Relaxed structures from a DFT study of Mn on Ga's site at the threading screw (c-type) dislocation in GaN (P63mc)

They can include metastable forms and reference structures, such as a clean host or a free molecule. Learned potentials proposed many of the starting structures, and made any amorphous part.

The defect in the dipole's cell (Ga335MnN336, charge +2, net moment 2 μB), relaxed in r2SCAN:
672
Lattice="17.5781 -19.2567 2.5678 20.6375 19.2567 -2.5087 0 0 10.3674" pbc="T T T"
N 15.407 13.271 -1.364
N 16.975 10.526 -1.326
N 23.316 10.561 -1.309
N 24.902 13.324 -1.296
N 20.144 10.549 -1.24
N 18.561 13.305 -1.176
N 21.731 13.32 -1.158
N 23.306 16.088 -0.988
Ga 13.752 8.698 -0.9
Ga 26.522 8.725 -0.905
N 20.138 16.076 -0.939
Ga 15.359 11.431 -0.777
Ga 15.346 5.954 -0.651
Ga 24.914 5.992 -0.694
Ga 16.946 8.698 -0.673
Ga 23.328 8.728 -0.675
Ga 24.928 11.471 -0.74
Ga 20.137 8.715 -0.596
Ga 18.544 11.452 -0.608
Ga 21.735 11.467 -0.596
Ga 18.54 5.964 -0.507
Ga 21.728 5.979 -0.517
Ga 16.955 14.191 -0.548
Ga 20.14 14.206 -0.451
Ga 23.328 14.216 -0.508
Ga 23.313 3.245 -0.351
Ga 16.951 3.217 -0.326
Ga 20.136 3.226 -0.281
N 4.265 3.237 -0.244
Ga 18.546 16.948 -0.228
Ga 21.72 16.96 -0.219
Ga 12.212 0.476 0.002
Ga 15.383 0.47 -0.016
Ga 18.558 0.471 0.001
Ga 21.723 0.482 0.011
Ga 24.869 0.506 -0.009
N 32.847 3.234 -0.021
N 7.505 3.228 0.075
Ga 2.645 2.288 0.235
N 9.31 0.321 0.278
Ga 23.373 -2.266 0.392
Ga 5.835 2.283 0.366
Ga 34.487 2.274 0.373
N 31.23 5.961 0.437
Ga 13.829 -2.288 0.466
N 9.053 5.954 0.517
N 28.271 -3.205 0.559
Ga 31.285 2.296 0.627
N 29.584 3.194 0.561
Ga 26.574 -2.262 0.652
N 10.618 8.709 0.713
N 29.657 8.729 0.709
Ga 24.973 -5.023 0.803
N 8.96 -3.156 0.768
N 10.733 3.219 0.826
Ga 32.884 5.03 0.818
N 29.797 -5.964 0.851
N 7.434 -5.931 0.909
Ga 12.247 -5.04 0.889
Ga 10.653 -2.275 0.901
Ga 9.051 2.4 0.885
Ga 7.395 5.038 0.885
N 28.063 5.967 0.895
N 12.22 5.95 0.985
Ga 10.652 -7.781 1.121
Ga 26.562 -7.789 1.1
N 13.791 8.702 1.055
N 26.486 8.731 1.051
Ga 28.139 -5.042 1.232
N 31.463 -3.254 1.191
Ga 8.983 7.786 1.164
N 15.39 11.44 1.177
N 24.901 11.496 1.216
Ga 9.068 -5 1.35
N 5.823 -3.169 1.315
N 26.455 3.224 1.341
Ga 29.709 5.007 1.252
N 15.37 5.927 1.305
N 24.888 5.969 1.261
N 16.963 8.69 1.28
N 23.309 8.726 1.278
N 18.553 11.465 1.346
N 13.795 3.147 1.44
Ga 10.581 5.04 1.404
N 18.546 5.937 1.447
N 21.721 5.953 1.437
N 20.135 8.709 1.357
N 21.725 11.482 1.357
N 16.975 14.22 1.406
N 23.312 14.251 1.446
Ga 7.48 -7.779 1.483
Ga 29.74 -7.803 1.475
N 34.556 -3.192 1.544
Ga 28.119 7.804 1.518
N 20.139 14.236 1.503
Ga 29.796 -2.465 1.649
N 16.962 3.17 1.63
N 23.302 3.194 1.603
Ga 12.162 7.795 1.552
Ga 31.364 -5.1 1.729
N 7.182 -0.382 1.687
N 27.741 0.674 1.7
N 20.136 3.184 1.675
Ga 13.754 10.539 1.669
Ga 26.524 10.564 1.702
N 18.544 16.99 1.726
N 21.716 17.001 1.736
Ga 5.88 -5.041 1.78
N 30.068 -0.531 1.788
N 4.184 -0.396 1.811
Ga 26.519 5.103 1.8
Ga 24.925 7.823 1.834
Ga 7.404 -2.278 1.89
N 1.055 -0.414 1.856
N 33.038 -0.424 1.874
N 36.131 -0.422 1.924
N 15.395 0.402 1.941
N 24.853 0.416 1.944
Mn 28.031 2.338 1.851
Ga 13.753 5.039 1.877
Ga 15.347 7.788 1.85
Ga 16.953 10.527 1.907
Ga 23.333 10.562 1.922
Ga 15.37 13.252 1.872
Ga 24.93 13.315 1.933
N 12.238 0.322 1.965
N 18.562 0.421 1.956
N 21.723 0.429 1.967
Ga 18.543 7.794 2.001
Ga 21.734 7.809 1.997
Ga 20.141 10.548 1.992
Ga 12.221 2.255 2.055
Ga 16.947 5.047 2.1
Ga 23.325 5.069 2.075
Ga 18.547 13.285 2.055
Ga 21.736 13.301 2.072
N 18.629 -16.021 2.249
Ga 4.255 -2.286 2.193
Ga 32.95 -2.33 2.19
N 2.636 2.35 2.192
Ga 20.137 5.056 2.16
Ga 23.323 16.053 2.241
N 15.421 -16.022 2.296
N 17.002 -2.336 2.27
N 20.19 -2.328 2.259
N 23.384 -2.325 2.35
Ga 8.785 0.359 2.308
Ga 15.376 2.295 2.317
Ga 24.889 2.315 2.268
N 34.471 2.334 2.336
N 5.821 2.372 2.315
Ga 20.131 16.039 2.29
N 13.824 -2.351 2.42
Ga 18.55 2.303 2.394
Ga 21.725 2.312 2.391
N 17.012 -13.287 2.493
N 20.222 -13.285 2.51
N 18.605 -5.073 2.479
N 21.802 -5.067 2.537
N 13.801 -13.286 2.631
N 18.612 -10.549 2.6
N 17.008 -7.814 2.62
N 20.211 -7.809 2.615
N 15.409 -5.079 2.571
N 26.606 -2.319 2.616
Ga 2.619 0.461 2.595
Ga 5.716 0.47 2.6
N 31.273 2.376 2.599
N 23.432 -13.29 2.699
N 15.405 -10.551 2.669
N 21.819 -10.546 2.687
Ga 13.846 -0.455 2.746
Ga 16.988 -0.454 2.695
Ga 20.146 -0.448 2.7
Ga 23.291 -0.437 2.734
Ga 34.576 0.439 2.703
Ga 31.559 0.504 2.653
Ga 37.697 0.454 2.671
Ga 17.035 -16.971 2.799
N 13.807 -7.814 2.778
N 23.412 -7.8 2.764
N 12.22 -5.078 2.843
N 25 -5.05 2.757
Ga 26.415 -0.416 2.751
N 7.437 5.042 2.839
N 32.855 5.071 2.776
N 12.199 -10.541 2.886
N 25.017 -10.548 2.927
N 10.665 -2.364 2.871
N 8.982 2.227 2.852
Ga 18.601 -3.206 2.973
Ga 21.778 -3.198 3.017
Ga 4.211 3.214 2.983
Ga 15.428 -14.222 3.111
Ga 18.615 -14.219 3.056
N 10.608 -7.771 3.079
N 26.597 -7.797 3.057
Ga 15.434 -3.213 3.055
Ga 10.805 -0.501 3.082
N 9.033 7.769 3.122
Ga 21.798 -14.219 3.152
Ga 17.018 -11.47 3.227
Ga 20.204 -11.465 3.238
Ga 17.02 -5.964 3.194
Ga 20.198 -5.957 3.181
N 28.18 -5.064 3.189
Ga 24.965 -3.17 3.2
Ga 32.902 3.198 3.204
N 29.641 5.015 3.218
Ga 15.427 -8.721 3.327
Ga 18.611 -8.715 3.25
Ga 21.794 -8.708 3.326
Ga 23.378 -5.945 3.321
N 9.012 -4.982 3.312
Ga 12.292 -3.232 3.339
Ga 7.38 3.168 3.294
Ga 13.831 -11.469 3.367
Ga 23.385 -11.466 3.41
N 7.435 -7.754 3.44
N 29.781 -7.795 3.431
Ga 13.846 -5.974 3.367
N 10.63 4.976 3.367
N 12.203 7.762 3.51
N 28.07 7.785 3.475
Ga 12.237 -8.71 3.55
Ga 24.969 -8.711 3.552
Ga 26.539 -5.959 3.638
N 29.864 -2.553 3.563
N 13.785 10.539 3.625
Ga 10.65 -11.472 3.651
Ga 10.652 -5.939 3.712
N 31.409 -5.092 3.683
N 5.848 -4.979 3.738
N 27.929 2.27 3.726
Ga 8.981 5.933 3.743
Ga 31.294 5.937 3.659
N 26.489 10.559 3.657
Ga 28.123 -3.248 3.781
Ga 29.676 3.181 3.771
N 13.796 4.994 3.834
N 26.455 5.051 3.75
N 15.374 7.771 3.806
N 24.893 7.805 3.788
N 15.371 13.313 3.825
Ga 9.064 -8.699 3.881
Ga 28.145 -8.711 3.892
N 7.429 -2.161 3.851
Ga 29.745 -0.683 3.881
N 21.722 7.797 3.95
Ga 10.571 8.707 3.941
Ga 29.705 8.711 3.937
N 16.963 10.542 3.86
N 20.138 10.555 3.945
N 23.312 10.563 3.875
N 24.898 13.325 3.888
Ga 9.066 -3.167 3.982
N 12.251 2.189 4.004
N 23.3 5.041 4.028
N 18.55 7.783 3.954
N 18.544 13.318 4.01
N 21.723 13.324 4.026
Ga 29.737 -5.97 4.073
Ga 7.478 -5.935 4.136
N 32.958 -2.291 4.143
N 4.257 -2.233 4.149
Ga 10.607 3.171 4.051
N 16.963 5.015 4.054
N 20.135 5.029 4.113
Ga 28.115 5.962 4.124
N 24.856 2.282 4.218
Ga 12.161 5.947 4.213
N 20.118 16.085 4.245
N 23.297 16.091 4.197
N 15.381 2.249 4.271
N 18.551 2.265 4.348
N 21.716 2.276 4.345
Ga 13.75 8.708 4.283
Ga 26.524 8.722 4.278
Ga 15.345 11.458 4.406
Ga 24.927 11.471 4.444
Ga 31.366 -3.315 4.472
Ga 5.893 -3.181 4.543
N 2.651 0.501 4.548
N 5.846 0.537 4.53
Ga 26.464 3.276 4.544
Ga 15.347 5.959 4.533
Ga 24.912 5.997 4.495
Ga 16.941 8.709 4.51
Ga 23.326 8.73 4.51
N 16.962 -0.491 4.649
N 31.288 0.372 4.61
N 37.679 0.489 4.625
Ga 20.134 8.72 4.588
Ga 18.537 11.462 4.576
Ga 21.731 11.47 4.588
Ga 16.936 14.213 4.634
N 13.757 -0.502 4.7
N 20.142 -0.484 4.654
N 23.298 -0.477 4.689
N 26.389 -0.458 4.72
N 34.491 0.469 4.655
Ga 13.756 3.212 4.669
Ga 18.538 5.968 4.677
Ga 21.726 5.982 4.667
Ga 20.13 14.212 4.733
Ga 23.324 14.217 4.675
N 17.026 -16.918 4.756
Ga 34.524 -3.236 4.768
Ga 28.004 0.51 4.757
Ga 23.306 3.25 4.833
N 18.589 -3.229 4.928
Ga 7.48 -0.407 4.929
N 4.256 3.242 4.94
Ga 16.951 3.218 4.858
Ga 20.132 3.229 4.904
N 18.614 -14.174 5.01
N 15.381 -3.232 5.01
N 21.795 -3.224 4.974
N 10.429 -0.354 5.038
Ga 18.523 16.958 4.958
Ga 21.709 16.963 4.965
N 15.414 -14.18 5.067
N 21.813 -14.168 5.105
N 17 -5.969 5.148
N 20.208 -5.965 5.136
Ga 1.062 -0.464 5.088
Ga 4.254 -0.454 5.051
Ga 32.886 -0.518 5.105
N 17.01 -11.442 5.18
N 20.214 -11.438 5.191
N 18.61 -8.704 5.203
N 25.011 -3.209 5.162
Ga 36.095 -0.48 5.159
Ga 12.195 0.483 5.21
Ga 15.377 0.471 5.173
Ga 18.553 0.472 5.186
Ga 21.715 0.486 5.198
Ga 24.853 0.526 5.177
N 32.807 3.195 5.163
N 13.806 -11.446 5.322
N 15.403 -8.707 5.281
N 21.818 -8.704 5.281
N 13.79 -5.965 5.322
N 23.418 -5.959 5.278
N 12.154 -3.204 5.301
N 7.497 3.231 5.258
N 23.419 -11.452 5.364
N 9.243 0.418 5.403
Ga 2.636 2.289 5.42
Ga 15.438 -16.055 5.523
Ga 18.616 -16.047 5.478
N 12.197 -8.707 5.506
N 25.019 -8.711 5.51
Ga 16.998 -2.286 5.5
Ga 20.181 -2.281 5.488
N 10.608 -11.471 5.608
N 26.619 -5.943 5.598
Ga 23.364 -2.265 5.573
Ga 5.824 2.289 5.553
Ga 34.464 2.258 5.558
N 31.227 5.952 5.618
Ga 17.019 -13.301 5.723
Ga 20.201 -13.294 5.739
N 10.587 -5.941 5.67
Ga 18.604 -5.039 5.709
N 28.237 -3.142 5.74
Ga 13.818 -2.286 5.65
N 29.572 3.182 5.733
N 9.055 5.955 5.701
Ga 18.609 -10.545 5.83
N 9.02 -8.706 5.837
N 28.195 -8.72 5.849
Ga 20.202 -7.79 5.846
Ga 15.421 -5.043 5.801
Ga 21.789 -5.031 5.768
Ga 26.542 -2.233 5.832
Ga 31.254 2.223 5.808
Ga 13.839 -13.303 5.86
Ga 23.384 -13.304 5.925
Ga 15.425 -10.55 5.899
Ga 21.796 -10.543 5.916
Ga 17.016 -7.795 5.85
N 10.621 8.715 5.897
N 29.656 8.722 5.893
Ga 13.831 -7.798 6.008
Ga 23.388 -7.784 5.994
N 29.779 -5.94 6.031
Ga 24.97 -5.014 5.986
N 8.944 -3.152 5.956
N 10.736 3.218 6.023
Ga 32.87 5.009 6.005
Ga 12.239 -10.553 6.113
N 7.43 -5.931 6.092
Ga 12.24 -5.034 6.073
Ga 10.631 -2.271 6.116
Ga 9.043 2.397 6.077
Ga 7.394 5.041 6.069
N 28.063 5.955 6.078
Ga 24.979 -10.548 6.157
N 12.221 5.952 6.169
N 13.791 8.707 6.238
N 26.486 8.724 6.233
Ga 10.65 -7.781 6.306
Ga 26.566 -7.774 6.287
Ga 8.986 7.789 6.348
Ga 28.144 -4.98 6.418
N 31.341 -3.146 6.422
Ga 29.71 5.007 6.437
N 24.9 5.952 6.449
N 15.386 11.457 6.358
N 24.902 11.491 6.399
Ga 9.062 -5 6.535
N 5.817 -3.169 6.501
N 26.493 3.168 6.488
N 15.369 5.926 6.49
N 16.961 8.694 6.463
N 20.137 8.707 6.541
N 23.313 8.719 6.463
N 18.553 11.466 6.529
N 21.727 11.478 6.54
N 13.796 3.141 6.629
Ga 10.583 5.041 6.594
N 18.548 5.936 6.631
N 21.726 5.947 6.621
N 16.979 14.231 6.588
N 23.314 14.249 6.629
Ga 7.478 -7.78 6.667
Ga 29.734 -7.783 6.657
N 34.513 -3.164 6.726
Ga 12.164 7.797 6.736
Ga 28.117 7.795 6.701
N 20.143 14.235 6.685
Ga 29.729 -2.187 6.838
N 28.349 0.357 6.787
N 16.966 3.168 6.814
N 23.329 3.18 6.791
Ga 31.318 -5.038 6.911
N 7.168 -0.38 6.863
Ga 28.14 2.304 6.946
N 20.146 3.18 6.859
Ga 13.757 10.545 6.852
Ga 26.524 10.558 6.885
N 18.566 16.994 6.91
N 21.727 17 6.918
Ga 5.877 -5.04 6.963
N 1.031 -0.411 7.042
N 4.173 -0.394 7
N 29.563 -0.227 7.02
Ga 26.53 5.057 6.972
Ga 15.347 7.789 7.034
Ga 24.93 7.81 7.018
Ga 7.394 -2.265 7.078
N 32.843 -0.365 7.075
N 36.068 -0.412 7.113
N 15.4 0.396 7.127
N 18.575 0.419 7.141
N 24.955 0.418 7.141
Ga 13.752 5.036 7.061
Ga 16.951 10.533 7.088
Ga 23.334 10.557 7.105
Ga 15.37 13.271 7.051
Ga 24.931 13.309 7.116
N 12.232 0.293 7.156
N 21.756 0.426 7.153
Ga 12.227 2.229 7.247
Ga 18.543 7.794 7.184
Ga 21.736 7.805 7.18
Ga 20.141 10.546 7.175
Ga 18.55 13.285 7.238
Ga 16.948 5.045 7.284
Ga 20.14 5.054 7.344
Ga 23.332 5.062 7.258
Ga 21.739 13.298 7.255
N 18.618 -16.023 7.433
Ga 4.249 -2.285 7.376
N 20.2 -2.327 7.443
Ga 32.913 -2.279 7.376
N 2.626 2.35 7.375
Ga 23.33 16.05 7.423
N 15.402 -16.034 7.48
N 17.008 -2.338 7.454
N 23.405 -2.325 7.532
Ga 8.803 0.344 7.498
Ga 15.38 2.29 7.502
Ga 24.936 2.323 7.463
N 34.44 2.346 7.515
N 5.81 2.372 7.502
Ga 20.145 16.037 7.473
N 13.829 -2.363 7.601
Ga 18.557 2.301 7.579
Ga 21.741 2.311 7.576
N 17.005 -13.292 7.677
N 20.218 -13.284 7.693
N 18.609 -5.073 7.663
N 21.809 -5.064 7.722
N 13.79 -13.301 7.816
N 18.611 -10.551 7.783
N 17.009 -7.817 7.803
N 20.213 -7.808 7.799
N 15.414 -5.084 7.754
N 26.632 -2.344 7.805
Ga 2.607 0.462 7.777
Ga 5.72 0.468 7.783
N 31.206 2.4 7.788
N 23.432 -13.286 7.882
N 15.403 -10.559 7.852
N 21.82 -10.545 7.87
N 23.416 -7.798 7.948
N 25.01 -5.047 7.943
Ga 13.841 -0.465 7.925
Ga 16.995 -0.456 7.878
Ga 20.164 -0.448 7.884
Ga 23.334 -0.438 7.915
Ga 31.304 0.507 7.936
Ga 34.483 0.45 7.865
Ga 37.664 0.455 7.852
Ga 17.022 -16.974 7.983
N 13.81 -7.823 7.961
N 12.23 -5.097 8.024
Ga 26.472 -0.471 7.965
N 8.964 2.26 8.04
N 7.426 5.057 8.023
N 32.843 5.069 7.959
N 12.198 -10.548 8.069
N 25.021 -10.54 8.112
N 10.682 -2.426 8.071
Ga 18.611 -14.22 8.24
N 26.611 -7.774 8.243
Ga 15.44 -3.216 8.237
Ga 18.607 -3.206 8.156
Ga 21.79 -3.194 8.201
Ga 4.204 3.213 8.166
Ga 15.421 -14.23 8.296
Ga 21.796 -14.215 8.335
N 10.609 -7.78 8.262
Ga 10.715 -0.544 8.274
N 9.032 7.769 8.305
Ga 17.017 -11.474 8.41
Ga 20.203 -11.464 8.422
Ga 18.612 -8.715 8.434
Ga 17.024 -5.967 8.377
Ga 20.203 -5.955 8.365
N 28.224 -4.997 8.381
Ga 24.985 -3.175 8.395
Ga 32.864 3.19 8.385
N 29.628 5.031 8.396
Ga 15.429 -8.727 8.511
Ga 21.797 -8.706 8.51
Ga 23.386 -5.943 8.505
N 9.011 -5.002 8.494
Ga 12.307 -3.253 8.531
Ga 7.375 3.181 8.467
Ga 13.827 -11.478 8.551
Ga 23.387 -11.461 8.593
N 7.434 -7.762 8.624
N 29.786 -7.778 8.615
Ga 13.852 -5.984 8.55
N 10.627 4.977 8.553
Ga 12.239 -8.716 8.734
Ga 24.979 -8.699 8.734
N 12.203 7.756 8.693
N 28.068 7.792 8.658
Ga 10.65 -11.478 8.835
Ga 26.57 -5.925 8.814
Ga 31.287 5.939 8.845
N 13.793 10.527 8.808
N 26.49 10.56 8.841
Ga 10.657 -5.948 8.893
N 5.848 -4.988 8.921
N 31.405 -5.042 8.86
N 29.938 -2.212 8.862
N 27.933 2.261 8.895
N 26.457 5.043 8.929
Ga 8.977 5.932 8.924
Ga 28.252 -3.168 8.97
N 7.435 -2.185 9.036
Ga 29.645 3.212 9.002
N 13.793 4.99 9.018
N 15.377 7.765 8.989
N 24.895 7.803 8.971
Ga 9.064 -8.705 9.065
Ga 28.151 -8.703 9.075
N 18.555 7.777 9.137
N 21.725 7.793 9.133
Ga 10.571 8.701 9.124
Ga 29.704 8.714 9.12
Ga 9.079 -3.187 9.154
N 12.238 2.18 9.193
Ga 10.567 3.151 9.193
N 16.964 5.013 9.238
N 23.302 5.036 9.211
Ga 29.752 -5.954 9.262
Ga 7.478 -5.944 9.32
N 4.265 -2.237 9.331
N 33.017 -2.246 9.323
N 20.137 5.026 9.296
Ga 28.109 5.972 9.305
N 24.876 2.281 9.419
Ga 12.156 5.94 9.396
N 15.379 2.248 9.455
N 18.552 2.264 9.532
N 21.721 2.273 9.528
Ga 31.404 -3.256 9.617
Ga 5.896 -3.192 9.723
N 2.67 0.501 9.729
N 5.88 0.523 9.72
Ga 26.5 3.272 9.726
N 16.969 -0.492 9.832
N 20.147 -0.485 9.836
N 34.564 0.504 9.814
N 37.709 0.496 9.803
Ga 13.749 3.209 9.848
N 17.01 -16.917 9.939
N 13.773 -0.509 9.883
N 23.306 -0.483 9.862
N 26.427 -0.483 9.893
N 31.465 0.521 9.863
Ga 34.549 -3.233 9.957
N 18.594 -3.229 10.111
Ga 29.925 -0.552 10.09
Ga 7.517 -0.441 10.093
Ga 27.969 0.635 10.058
N 18.609 -14.175 10.194
N 15.389 -3.235 10.194
N 21.801 -3.223 10.158
Ga 4.27 -0.458 10.229
N 15.407 -14.182 10.25
N 21.807 -14.168 10.289
N 17.003 -5.971 10.331
N 20.21 -5.965 10.319
Ga 1.082 -0.464 10.269
Ga 33.008 -0.492 10.286
Ga 36.134 -0.472 10.334
N 10.5 -0.432 10.262
N 17.008 -11.444 10.364
N 20.212 -11.438 10.375
N 18.61 -8.705 10.387
N 25.023 -3.214 10.355
N 13.804 -11.449 10.505
N 23.414 -11.449 10.547
N 15.404 -8.71 10.465
N 21.816 -8.704 10.464
N 13.796 -5.971 10.507
N 23.419 -5.961 10.462
N 12.178 -3.221 10.493
Ga 15.42 -16.059 10.707
Ga 18.606 -16.049 10.661
N 12.199 -8.709 10.69
N 25.016 -8.715 10.691
Ga 17.003 -2.287 10.682
Ga 20.186 -2.281 10.671
N 10.607 -11.469 10.792
N 26.617 -5.96 10.772
Ga 17.014 -13.303 10.906
Ga 20.197 -13.295 10.922
N 10.592 -5.943 10.852
Ga 18.606 -5.039 10.893
Ga 13.831 -13.308 11.042
Ga 18.608 -10.546 11.014
N 9.021 -8.705 11.021
N 28.197 -8.726 11.032
Ga 17.016 -7.796 11.034
Ga 20.202 -7.79 11.029
Ga 15.424 -5.045 10.984
Ga 21.791 -5.032 10.95
Ga 23.377 -13.3 11.108
Ga 15.424 -10.553 11.082
Ga 21.793 -10.542 11.099
Ga 13.833 -7.801 11.192
Ga 23.387 -7.786 11.177
Ga 12.239 -10.553 11.297
Ga 24.976 -10.551 11.338
